Relaxed point defects in Ga2ZnSe4 (C2)

Each is one defect in a periodic cell, named by the atoms that it adds and removes. Nearby atoms may have rearranged, and its site needn't be the most stable one. Unless it was free, the lattice is the bulk crystal's, which may come from another functional.

Zn in place of one Se atom (Ga16Se31Zn9, charge +4), loosely relaxed in r2SCAN+rVV10:
56
Lattice="0 11.0438 0 7.2721 0 9.8177 4.952 5.5219 -9.8509" pbc="T T T"
Ga 5.029 5.677 -9.715
Se 5.474 9.523 -7.887
Se 5.406 15.101 -7.942
Ga 6.186 5.493 -6.153
Ga 6.159 11.047 -6.167
Se 4.265 6.941 -5.658
Se 4.29 12.513 -5.636
Ga 2.6 5.341 -4.928
Ga 8.582 8.18 -4.942
Ga 8.593 13.696 -4.892
Se 6.806 9.715 -4.214
Se 6.805 15.22 -4.188
Ga 4.994 8.187 -3.718
Ga 4.952 13.728 -3.621
Se 9.067 6.766 -3.055
Se 3.173 9.701 -3.052
Se 2.97 3.97 -3.008
Se 9.013 12.257 -3.015
Se 5.746 6.865 -1.903
Se 5.709 12.348 -1.833
Zn 4.183 5.18 -1.343
Zn 9.761 8.209 -1.186
Zn 9.631 13.681 -1.138
Zn 3.721 11.199 -1.044
Se 1.779 1.507 -0.776
Se 7.944 9.752 -0.754
Se 7.889 4.224 -0.728
Ga 6.195 8.334 0.009
Ga 6.145 2.813 0.056
Ga 11.697 10.691 0.168
Se 4.413 9.755 0.718
Se 4.357 4.247 0.803
Se 10.448 6.984 0.768
Se 10.458 12.523 0.813
Zn 2.51 2.736 1.164
Zn 8.576 5.516 1.193
Zn 8.497 11.048 1.208
Zn 2.613 8.616 1.65
Se 6.573 6.807 1.86
Se 6.552 12.341 1.919
Se 3.155 1.239 3.036
Se 9.27 3.991 3.023
Se 3.189 6.752 3.05
Se 9.287 9.525 3.029
Ga 7.299 8.304 3.541
Ga 7.324 2.74 3.652
Se 5.423 4.178 4.228
Se 5.429 9.69 4.226
Ga 9.731 11.039 4.812
Se 7.901 6.796 5.498
Se 7.961 12.484 5.644
Ga 6.045 11.072 6.123
Ga 5.939 5.406 6.258
Zn 8.401 8.55 7.022
Se 6.872 4.018 7.971
Se 6.621 9.668 8.069

Zn in place of one Se atom (Ga16Se31Zn9, charge -2), loosely relaxed in r2SCAN+rVV10:
56
Lattice="0 11.0438 0 7.2721 0 9.8177 4.952 5.5219 -9.8509" pbc="T T T"
Se 5.522 15.031 -8.054
Se 5.485 9.567 -7.9
Ga 6.033 5.709 -6.355
Ga 6.219 11.023 -6.136
Zn 4.177 7.144 -5.903
Se 4.276 12.441 -5.622
Ga 8.535 8.204 -4.924
Ga 8.533 13.747 -4.934
Ga 2.463 10.965 -4.838
Se 6.755 15.273 -4.35
Se 6.874 9.812 -4.147
Ga 4.785 8.363 -3.95
Ga 4.892 13.861 -3.697
Se 2.953 4.106 -3.21
Se 9.081 6.797 -3.018
Se 9.05 12.357 -3.033
Se 2.945 9.67 -2.929
Se 5.588 6.939 -2.026
Se 5.619 12.415 -1.913
Zn 3.711 5.511 -1.338
Zn 9.79 13.808 -1.163
Zn 9.814 8.238 -1.098
Zn 3.659 11.145 -1.137
Se 7.905 4.243 -0.81
Se 1.791 6.905 -0.784
Se 1.76 1.527 -0.679
Se 7.937 9.714 -0.744
Ga 6.091 8.328 -0.114
Ga 6.128 2.851 -0.047
Ga 0.031 5.534 0.032
Ga 0.055 0.014 0.05
Se 4.355 4.272 0.658
Se 4.354 9.735 0.721
Se 10.467 12.45 0.733
Se 10.481 6.909 0.859
Zn 2.5 8.244 1.091
Zn 8.538 5.454 1.184
Zn 8.58 11.012 1.187
Zn 2.553 2.764 1.254
Se 6.589 6.856 1.814
Se 6.567 12.317 1.783
Se 3.308 1.259 3.04
Se 9.158 3.895 2.967
Se 3.167 6.797 3.027
Se 9.246 9.507 3.108
Ga 7.241 2.688 3.594
Ga 7.275 8.205 3.676
Se 5.4 4.166 4.238
Se 5.414 9.71 4.213
Ga 9.805 5.595 4.621
Se 7.858 6.883 5.614
Se 7.892 12.466 5.59
Ga 6.006 5.486 6.226
Ga 6.034 11.003 6.204
Se 6.799 4.035 7.98
Se 6.801 9.599 7.971

Zn in place of one Se atom (Ga16Se31Zn9, charge -4), loosely relaxed in r2SCAN+rVV10:
56
Lattice="0 11.0438 0 7.2721 0 9.8177 4.952 5.5219 -9.8509" pbc="T T T"
Se 5.5 9.649 -7.994
Se 5.485 15.173 -7.958
Zn 3.907 7.784 -6.722
Ga 5.61 6.012 -6.067
Ga 6.207 10.996 -6.098
Se 4.299 12.449 -5.568
Ga 3.156 5.794 -5.054
Ga 8.54 8.235 -5.001
Ga 8.503 13.692 -4.866
Ga 2.52 10.957 -4.778
Ga 4.731 7.79 -4.255
Se 6.772 15.206 -4.306
Se 6.794 9.68 -4.2
Ga 4.954 13.831 -3.578
Se 3.001 4.007 -3.062
Se 9.074 6.819 -3.088
Se 3.056 9.558 -3.006
Se 9.098 12.278 -3.016
Se 5.63 6.884 -1.864
Se 5.656 12.324 -1.834
Zn 3.757 5.474 -1.254
Zn 9.764 8.311 -1.237
Zn 3.653 11.024 -1.175
Zn 9.773 13.808 -1.182
Se 1.852 6.963 -0.752
Se 1.778 1.472 -0.715
Se 7.886 4.211 -0.742
Se 7.879 9.715 -0.72
Ga 6.099 2.809 -0.007
Ga 0.043 5.623 -0.024
Ga 6.061 8.283 -0.019
Ga 0.062 11.043 0.051
Se 10.392 6.913 0.645
Se 10.471 12.496 0.738
Se 4.34 4.21 0.754
Se 4.337 9.738 0.778
Zn 8.557 11.078 1.139
Zn 2.417 8.318 1.185
Zn 2.534 2.676 1.251
Zn 8.541 5.404 1.268
Se 6.627 6.856 1.911
Se 6.567 12.339 1.855
Se 3.142 6.784 3.041
Se 3.123 1.218 3.089
Se 9.258 4.007 3.095
Se 9.159 9.617 3.089
Ga 7.357 2.754 3.601
Ga 7.298 8.179 3.777
Se 5.458 4.172 4.241
Se 5.404 9.662 4.25
Se 7.995 6.871 5.628
Se 7.921 12.465 5.6
Ga 6.114 5.526 6.188
Ga 6.042 11.019 6.186
Se 6.809 4.066 7.982
Se 6.789 9.603 7.957

Zn in place of one Se atom (Ga16Se31Zn9, charge -1, atomic moments summing to 0.7 μB), relaxed in r2SCAN+rVV10:
56
Lattice="0 11.0438 0 7.2721 0 9.8177 4.952 5.5219 -9.8509" pbc="T T T"
Ga 4.966 11.071 -9.824
Se 5.493 15.116 -7.971
Se 5.484 9.571 -7.915
Ga 6.13 5.759 -6.281
Ga 6.208 11.036 -6.158
Zn 4.094 7.112 -6.002
Se 4.271 12.45 -5.631
Ga 8.596 8.208 -4.929
Ga 2.475 10.951 -4.877
Ga 8.523 13.757 -4.933
Se 6.753 15.301 -4.31
Se 6.861 9.767 -4.186
Ga 4.903 8.263 -3.912
Ga 4.871 13.874 -3.701
Se 2.938 4.134 -3.198
Se 9.105 6.803 -3.019
Se 2.999 9.565 -3.027
Se 9.015 12.344 -3.041
Se 5.608 6.884 -2.003
Se 5.605 12.415 -1.935
Zn 3.676 5.521 -1.3
Zn 3.665 11.085 -1.193
Zn 9.779 13.796 -1.172
Zn 9.818 8.254 -1.092
Se 7.904 4.239 -0.804
Se 7.927 9.713 -0.752
Se 1.77 1.482 -0.72
Se 1.778 6.945 -0.743
Ga 6.12 2.843 -0.055
Ga 6.093 8.332 -0.092
Ga 0.044 0.019 0.047
Se 4.352 4.266 0.669
Se 4.341 9.738 0.705
Se 10.463 12.469 0.744
Se 10.482 6.917 0.877
Zn 2.468 8.278 1.149
Zn 2.537 2.762 1.199
Zn 8.536 5.451 1.186
Zn 8.583 11.016 1.172
Se 6.587 6.852 1.82
Se 6.575 12.322 1.788
Se 3.318 1.278 3.019
Se 9.169 3.926 2.993
Se 3.168 6.799 3.032
Se 9.259 9.486 3.08
Ga 7.268 2.682 3.6
Ga 7.268 8.219 3.67
Se 5.428 4.18 4.227
Se 5.407 9.717 4.221
Ga 9.721 5.624 4.669
Se 7.82 6.918 5.638
Se 7.926 12.455 5.594
Ga 5.986 5.484 6.234
Ga 6.058 11 6.209
Se 6.802 4.041 7.981
Se 6.805 9.586 7.98

Zn in place of one Se atom (Ga16Se31Zn9, charge -3, atomic moments summing to 0.6 μB), relaxed in r2SCAN+rVV10:
56
Lattice="0 11.0438 0 7.2721 0 9.8177 4.952 5.5219 -9.8509" pbc="T T T"
Se 5.5 15.134 -7.961
Se 5.469 9.592 -7.926
Zn 3.901 7.677 -6.445
Ga 5.728 5.905 -6.061
Ga 6.217 10.996 -6.101
Se 4.294 12.435 -5.583
Ga 2.917 5.722 -5.232
Ga 8.57 8.223 -4.96
Ga 8.528 13.702 -4.89
Ga 2.502 10.953 -4.789
Se 6.782 15.217 -4.3
Ga 4.804 8.069 -4.152
Se 6.847 9.73 -4.16
Ga 4.939 13.836 -3.629
Se 3.011 4.12 -3.205
Se 9.095 6.814 -3.044
Se 3.018 9.578 -2.973
Se 9.099 12.3 -3.02
Se 5.61 6.898 -1.97
Se 5.625 12.362 -1.857
Zn 3.719 5.509 -1.305
Zn 9.797 8.286 -1.163
Zn 3.65 11.052 -1.152
Zn 9.785 13.803 -1.166
Se 7.892 4.219 -0.772
Se 1.815 6.949 -0.75
Se 1.782 1.491 -0.694
Se 7.902 9.711 -0.73
Ga 6.069 8.296 -0.075
Ga 6.101 2.833 -0.018
Ga 0.037 5.574 0.009
Ga 0.073 11.05 0.076
Se 4.323 4.243 0.692
Se 10.467 12.467 0.743
Se 10.438 6.919 0.762
Se 4.348 9.725 0.763
Zn 8.538 5.42 1.225
Zn 2.437 8.295 1.172
Zn 8.551 11.06 1.154
Zn 2.531 2.711 1.27
Se 6.553 12.338 1.839
Se 6.609 6.847 1.858
Se 9.24 3.931 3.007
Se 3.154 6.777 3.039
Se 3.168 1.24 3.096
Se 9.184 9.576 3.099
Ga 7.323 2.725 3.611
Ga 7.281 8.177 3.734
Se 5.455 4.177 4.24
Se 5.415 9.676 4.243
Se 7.964 6.864 5.608
Se 7.923 12.463 5.61
Ga 6.098 5.504 6.214
Ga 6.049 11.007 6.206
Se 6.824 4.039 7.989
Se 6.799 9.605 7.983

Ga in place of one Se atom (Ga17Se31Zn8, charge +1), relaxed in r2SCAN+rVV10:
56
Lattice="0 11.0438 0 7.2721 0 9.8177 4.952 5.5219 -9.8509" pbc="T T T"
Se 5.453 9.694 -8.084
Se 5.45 15.132 -8.005
Ga 6.21 5.505 -6.232
Ga 6.046 10.999 -6.153
Se 4.33 6.937 -5.677
Se 4.099 12.3 -5.452
Ga 2.587 5.409 -5.012
Ga 8.506 8.263 -4.915
Se 6.78 15.204 -4.262
Se 6.62 9.658 -4.199
Ga 4.881 13.759 -3.668
Ga 4.715 8.088 -3.487
Se 2.999 4.08 -3.058
Se 9.054 6.837 -3.055
Ga 2.325 8.841 -3.062
Se 9.099 12.35 -3.069
Se 5.832 6.726 -1.864
Se 5.711 12.376 -1.884
Zn 3.804 5.541 -1.21
Zn 9.822 8.325 -1.212
Zn 9.816 13.822 -1.205
Se 1.917 7.097 -0.865
Se 1.787 1.51 -0.795
Se 7.963 4.258 -0.795
Se 7.948 9.789 -0.771
Zn 3.816 11.366 -0.804
Ga 6.211 8.317 -0.07
Ga 0.03 0.088 0.002
Ga 6.181 2.884 -0.022
Se 4.363 4.236 0.73
Se 10.486 7.015 0.705
Se 4.383 9.671 0.709
Se 10.518 12.577 0.723
Zn 8.603 5.56 1.139
Zn 8.619 11.111 1.145
Zn 2.464 2.816 1.172
Zn 2.455 8.302 1.193
Se 6.595 6.838 1.835
Se 6.613 12.395 1.822
Se 3.171 1.314 3.024
Se 9.253 4.016 2.974
Se 3.047 6.757 3.041
Se 9.272 9.632 3.033
Ga 7.346 8.339 3.51
Ga 7.274 2.802 3.597
Se 5.389 4.27 4.204
Se 5.428 9.726 4.179
Ga 3.633 8.199 4.871
Ga 9.462 10.819 5.17
Se 8.054 7 5.493
Se 7.833 12.596 5.603
Ga 6.019 11.094 6.138
Ga 6.054 5.529 6.194
Se 6.87 4.125 7.921
Se 6.861 9.642 7.893
Ga 7.293 5.685 9.728

Ga in place of one Se atom (Ga17Se31Zn8, charge +3), relaxed in r2SCAN+rVV10:
56
Lattice="0 11.0438 0 7.2721 0 9.8177 4.952 5.5219 -9.8509" pbc="T T T"
Ga 4.972 5.64 -9.801
Se 5.381 15.109 -7.972
Se 5.463 9.556 -7.934
Ga 6.171 5.505 -6.192
Ga 6.146 11.046 -6.179
Se 4.268 6.951 -5.643
Se 4.257 12.476 -5.615
Ga 2.517 5.412 -4.933
Ga 8.583 13.712 -4.939
Se 6.82 9.72 -4.23
Se 6.793 15.231 -4.228
Ga 4.97 8.241 -3.7
Ga 4.93 13.759 -3.642
Se 9.11 6.766 -3.072
Se 9.049 12.291 -3.057
Se 2.95 4.003 -3.037
Se 3.071 9.615 -3.04
Se 5.722 6.88 -1.894
Se 5.694 12.375 -1.861
Ga 1.566 7.867 -1.657
Zn 4.078 5.261 -1.343
Zn 9.755 8.232 -1.204
Zn 3.708 11.158 -1.15
Zn 9.701 13.77 -1.202
Se 1.771 1.483 -0.785
Se 7.895 4.245 -0.755
Se 7.918 9.756 -0.768
Ga 6.137 2.843 0.017
Ga 6.178 8.342 0.031
Ga 11.734 10.764 0.119
Se 10.447 6.999 0.743
Se 4.365 9.755 0.691
Se 4.334 4.259 0.772
Se 10.431 12.546 0.776
Zn 2.489 2.738 1.13
Zn 8.568 5.539 1.168
Zn 8.487 11.056 1.189
Zn 2.531 8.532 1.469
Se 6.585 6.827 1.895
Se 6.543 12.364 1.883
Se 3.146 1.258 3.014
Se 9.252 4.024 3.019
Se 3.15 6.767 3.005
Se 9.274 9.544 3.014
Ga 7.319 2.746 3.636
Ga 7.327 8.292 3.622
Se 5.434 4.199 4.212
Se 5.429 9.698 4.194
Ga 3.65 2.66 4.899
Ga 9.701 10.986 4.856
Se 7.956 6.912 5.621
Se 7.955 12.488 5.625
Ga 6.084 11.022 6.126
Ga 6.017 5.481 6.201
Se 6.855 4.049 7.946
Se 6.751 9.611 8.006

Ga in place of one Se atom (Ga17Se31Zn8, charge +5), loosely relaxed in r2SCAN+rVV10:
56
Lattice="0 11.0438 0 7.2721 0 9.8177 4.952 5.5219 -9.8509" pbc="T T T"
Ga 5.08 5.758 -9.667
Se 5.432 9.562 -7.967
Se 5.407 15.135 -7.971
Ga 6.262 5.492 -6.232
Ga 6.208 11.007 -6.246
Se 4.319 6.989 -5.691
Se 4.395 12.556 -5.651
Ga 2.656 5.37 -4.939
Se 6.849 9.748 -4.213
Se 6.832 15.278 -4.221
Ga 5.407 7.912 -3.799
Ga 4.97 13.811 -3.609
Se 9.136 6.829 -3.101
Se 9.059 12.346 -3.069
Se 2.969 3.985 -3.044
Se 5.735 12.362 -1.878
Se 5.704 6.801 -1.813
Zn 3.811 5.381 -1.261
Zn 9.81 8.304 -1.216
Zn 9.634 13.74 -1.146
Se 1.798 1.559 -0.826
Se 7.914 4.306 -0.798
Se 7.949 9.797 -0.825
Zn 3.832 11.427 -0.765
Se 1.884 6.856 -0.575
Ga 6.175 2.885 -0.016
Ga 6.212 8.414 -0.016
Ga 12.078 10.991 0.01
Se 10.466 7.046 0.729
Se 4.381 9.731 0.746
Se 4.389 4.274 0.766
Se 10.489 12.561 0.751
Zn 8.6 5.577 1.133
Zn 8.573 11.104 1.087
Zn 2.501 2.83 1.152
Zn 2.483 8.419 1.317
Se 6.616 6.878 1.841
Se 6.623 12.409 1.849
Se 3.196 1.294 2.982
Se 9.293 4.077 2.986
Se 3.189 6.789 3.01
Se 9.367 9.544 2.987
Ga 7.292 8.443 3.478
Ga 7.307 2.869 3.565
Se 5.417 4.288 4.134
Se 5.4 9.782 4.109
Ga 9.599 11.417 4.346
Ga 3.704 2.702 4.854
Ga 3.636 8.221 4.885
Se 7.928 6.898 5.446
Se 7.967 12.595 5.588
Ga 6.067 11.117 5.982
Ga 5.934 5.418 6.21
Ga 8.117 8.022 7.529
Se 6.862 4.063 7.918
Se 6.656 9.774 7.993

Ga in place of one Se atom (Ga17Se31Zn8, charge -3), loosely relaxed in r2SCAN+rVV10:
56
Lattice="0 11.0438 0 7.2721 0 9.8177 4.952 5.5219 -9.8509" pbc="T T T"
Se 5.476 9.65 -8.003
Se 5.484 15.139 -7.98
Ga 4.02 7.537 -6.386
Ga 5.796 5.82 -6.096
Ga 6.197 10.991 -6.127
Se 4.29 12.445 -5.584
Ga 2.967 5.695 -5.042
Ga 8.53 13.712 -4.9
Ga 2.495 10.953 -4.807
Se 6.778 15.216 -4.272
Se 6.802 9.693 -4.198
Ga 4.781 7.915 -4.026
Ga 4.932 13.818 -3.611
Se 2.992 4.042 -3.089
Se 9.075 6.816 -3.09
Se 3.028 9.571 -2.993
Se 9.083 12.297 -3.035
Se 5.644 6.861 -1.866
Se 5.643 12.349 -1.85
Zn 3.726 5.489 -1.241
Zn 9.77 8.305 -1.235
Zn 3.651 11.048 -1.169
Zn 9.773 13.814 -1.189
Se 7.887 4.22 -0.752
Se 1.84 6.984 -0.777
Se 1.774 1.482 -0.719
Se 7.888 9.732 -0.742
Ga 0.042 0.018 0.039
Ga 6.102 2.828 -0.009
Ga 0.043 5.629 -0.025
Ga 6.084 8.316 -0.025
Se 10.401 6.926 0.647
Se 4.331 4.221 0.741
Se 10.466 12.502 0.726
Se 4.344 9.743 0.765
Zn 8.552 11.085 1.138
Zn 2.504 2.71 1.24
Zn 8.554 5.429 1.24
Zn 2.439 8.306 1.166
Se 6.615 6.854 1.882
Se 6.564 12.354 1.85
Se 3.14 6.788 3.042
Se 3.155 1.225 3.063
Se 9.255 3.992 3.065
Se 9.161 9.627 3.068
Ga 7.345 2.747 3.612
Ga 7.303 8.206 3.727
Se 5.448 4.181 4.224
Se 5.41 9.682 4.236
Ga 3.597 2.706 4.856
Se 7.963 6.896 5.613
Se 7.921 12.472 5.611
Ga 6.091 5.525 6.18
Ga 6.045 11.017 6.192
Se 6.804 4.081 7.967
Se 6.796 9.597 7.957

Ga in place of one Se atom (Ga17Se31Zn8, charge +2, atomic moments summing to 0.6 μB), relaxed in r2SCAN+rVV10:
56
Lattice="0 11.0438 0 7.2721 0 9.8177 4.952 5.5219 -9.8509" pbc="T T T"
Se 5.458 9.703 -8.1
Se 5.439 15.13 -7.982
Ga 6.2 5.517 -6.214
Ga 6.083 11.012 -6.19
Se 4.282 6.96 -5.686
Se 4.137 12.306 -5.455
Ga 2.569 5.394 -4.992
Ga 8.526 8.243 -4.915
Se 6.648 9.689 -4.215
Se 6.775 15.22 -4.249
Ga 4.748 8.165 -3.584
Ga 4.891 13.766 -3.641
Se 9.071 6.819 -3.051
Se 9.078 12.344 -3.079
Se 2.986 4.062 -3.047
Ga 2.047 8.781 -2.923
Se 5.753 6.815 -1.892
Se 5.723 12.369 -1.875
Zn 3.803 5.514 -1.218
Zn 9.831 8.317 -1.212
Zn 9.779 13.796 -1.212
Se 1.804 1.512 -0.802
Se 7.958 4.273 -0.799
Se 1.927 7.092 -0.85
Se 7.967 9.794 -0.768
Zn 3.839 11.383 -0.767
Ga 6.215 8.354 -0.051
Ga 0.07 0.095 0.029
Ga 6.191 2.882 -0.018
Se 4.376 4.244 0.732
Se 10.496 6.995 0.694
Se 10.521 12.589 0.72
Se 4.395 9.692 0.751
Zn 8.607 5.554 1.146
Zn 2.471 2.825 1.162
Zn 2.464 8.334 1.21
Zn 8.625 11.118 1.151
Se 6.589 6.829 1.817
Se 6.619 12.389 1.831
Se 3.154 1.318 3.025
Se 9.259 4.01 2.983
Se 3.078 6.77 3.029
Se 9.293 9.579 3.023
Ga 7.323 8.328 3.497
Ga 7.296 2.779 3.61
Se 5.403 4.243 4.2
Se 5.43 9.732 4.17
Ga 3.628 8.213 4.87
Ga 9.539 10.826 5.076
Se 8.005 6.969 5.48
Se 7.892 12.552 5.622
Ga 6.036 11.088 6.118
Ga 6.024 5.509 6.191
Se 6.872 4.116 7.908
Se 6.885 9.637 7.892
Ga 7.268 5.677 9.711

Ga in place of one Se atom (Ga17Se31Zn8, charge +4, atomic moments summing to 0.6 μB), relaxed in r2SCAN+rVV10:
56
Lattice="0 11.0438 0 7.2721 0 9.8177 4.952 5.5219 -9.8509" pbc="T T T"
Ga 5.017 5.693 -9.753
Se 5.43 9.61 -8.022
Se 5.412 15.131 -7.989
Ga 6.193 11 -6.253
Ga 6.24 5.489 -6.245
Se 4.297 6.979 -5.692
Se 4.359 12.514 -5.618
Ga 2.575 5.394 -4.951
Se 6.824 9.739 -4.218
Se 6.812 15.274 -4.23
Ga 5.35 7.922 -3.791
Ga 4.942 13.824 -3.607
Se 9.117 6.827 -3.082
Se 9.051 12.337 -3.069
Se 2.963 4.019 -3.046
Ga 1.502 8.46 -2.476
Se 5.707 12.355 -1.886
Se 5.686 6.799 -1.811
Zn 3.756 5.417 -1.215
Zn 9.806 8.305 -1.202
Zn 9.686 13.742 -1.173
Se 1.774 1.535 -0.822
Se 7.921 4.279 -0.798
Se 7.936 9.791 -0.81
Zn 3.8 11.392 -0.786
Se 1.87 6.906 -0.628
Ga 12.106 11.076 -0.052
Ga 6.172 2.864 -0.018
Ga 6.197 8.407 -0.003
Se 10.457 7.029 0.735
Se 4.381 4.241 0.763
Se 4.363 9.724 0.756
Se 10.471 12.564 0.752
Zn 2.476 2.815 1.147
Zn 8.586 5.56 1.136
Zn 8.576 11.094 1.105
Zn 2.469 8.36 1.28
Se 6.6 6.861 1.84
Se 6.616 12.394 1.854
Se 3.179 1.298 2.992
Se 9.283 4.05 2.984
Se 3.174 6.784 3.029
Se 9.339 9.527 2.996
Ga 7.297 8.359 3.537
Ga 7.297 2.852 3.575
Se 5.42 9.76 4.146
Se 5.421 4.284 4.165
Ga 9.58 11.348 4.421
Ga 3.697 2.698 4.871
Ga 3.632 8.224 4.895
Se 7.943 6.92 5.494
Se 7.945 12.576 5.604
Ga 6.057 11.084 6.064
Ga 5.982 5.478 6.218
Se 6.846 4.076 7.919
Se 6.713 9.7 7.976

Ga in place of one Se atom (Ga17Se31Zn8, charge -2, atomic moments summing to 0.6 μB), loosely relaxed in r2SCAN+rVV10:
56
Lattice="0 11.0438 0 7.2721 0 9.8177 4.952 5.5219 -9.8509" pbc="T T T"
Se 5.493 15.082 -8.045
Se 5.45 9.587 -7.942
Ga 6.029 5.691 -6.309
Ga 6.198 11.009 -6.157
Ga 4.197 7.186 -5.9
Se 4.276 12.448 -5.621
Ga 2.59 5.576 -5.1
Ga 8.538 8.208 -4.96
Ga 2.473 10.961 -4.853
Ga 8.539 13.725 -4.929
Se 6.765 15.249 -4.333
Se 6.846 9.777 -4.173
Ga 4.823 8.269 -3.85
Ga 4.902 13.84 -3.678
Se 2.955 4.061 -3.142
Se 9.068 6.8 -3.065
Se 2.972 9.642 -2.955
Se 9.065 12.329 -3.039
Se 5.623 6.905 -1.936
Se 5.635 12.392 -1.901
Zn 3.706 5.514 -1.295
Zn 9.781 8.259 -1.168
Zn 9.784 13.807 -1.179
Zn 3.665 11.121 -1.145
Se 7.896 4.231 -0.796
Se 1.801 6.942 -0.786
Se 1.764 1.511 -0.714
Se 7.91 9.728 -0.745
Ga 6.098 8.33 -0.051
Ga 0.03 0.033 0.014
Ga 6.116 2.842 -0.038
Ga 0.032 5.559 0.003
Se 4.343 4.255 0.685
Se 4.347 9.744 0.738
Se 10.467 12.469 0.722
Se 10.444 6.932 0.752
Zn 2.476 8.269 1.114
Zn 2.506 2.765 1.224
Zn 8.546 5.466 1.178
Zn 8.579 11.029 1.175
Se 6.593 6.846 1.849
Se 6.575 12.334 1.804
Se 3.256 1.255 3.016
Se 9.191 3.949 2.996
Se 3.15 6.79 3.02
Se 9.233 9.534 3.083
Ga 7.278 2.71 3.596
Ga 7.292 8.216 3.682
Se 5.415 4.172 4.22
Se 5.415 9.699 4.205
Se 7.892 6.897 5.615
Se 7.904 12.465 5.588
Ga 6.031 5.49 6.201
Ga 6.033 11.007 6.182
Se 6.797 9.598 7.947
Se 6.791 4.045 7.96

Ga in place of one Zn atom (Ga17Se32Zn7, charge +1), relaxed in r2SCAN+rVV10:
56
Lattice="0 11.0438 0 7.2721 0 9.8177 4.952 5.5219 -9.8509" pbc="T T T"
Se 5.444 9.603 -8.006
Se 5.414 15.132 -7.992
Ga 6.125 5.498 -6.212
Ga 6.181 11.039 -6.192
Se 4.262 6.966 -5.626
Se 4.274 12.466 -5.638
Ga 8.593 8.238 -4.929
Se 6.78 9.72 -4.225
Se 6.79 15.255 -4.242
Ga 4.906 13.795 -3.664
Ga 4.894 8.258 -3.634
Se 2.969 4.04 -3.06
Se 9.079 6.804 -3.078
Se 9.088 12.336 -3.062
Se 2.968 9.574 -3.036
Se 5.65 6.833 -1.875
Se 5.652 12.364 -1.899
Zn 3.65 5.554 -1.219
Zn 9.761 8.313 -1.205
Zn 3.702 11.048 -1.181
Zn 9.776 13.83 -1.188
Se 7.875 4.237 -0.766
Se 1.778 7.003 -0.761
Se 7.879 9.767 -0.781
Se 1.782 1.484 -0.726
Ga 6.135 2.8 -0.023
Ga 12.171 5.596 -0.019
Ga 6.108 8.37 -0.019
Se 4.307 4.213 0.732
Se 10.427 7.016 0.725
Se 10.447 12.51 0.729
Se 4.33 9.761 0.75
Zn 8.558 11.055 1.143
Ga 2.445 2.777 1.173
Zn 8.555 5.544 1.154
Zn 2.449 8.306 1.161
Se 6.576 6.85 1.84
Se 6.582 12.367 1.861
Se 3.134 1.292 3.01
Se 9.261 4.034 3.004
Se 3.147 6.798 3.021
Se 9.257 9.555 3.004
Ga 7.333 2.75 3.628
Ga 7.323 8.263 3.613
Se 5.435 4.204 4.197
Se 5.432 9.718 4.203
Ga 9.728 5.449 4.882
Ga 3.635 8.208 4.906
Ga 9.738 10.96 4.887
Se 7.946 6.972 5.6
Se 7.952 12.48 5.608
Ga 6.064 5.519 6.175
Ga 6.064 11.028 6.176
Se 6.801 4.074 7.93
Se 6.81 9.618 7.956
Ga 7.254 5.618 9.759
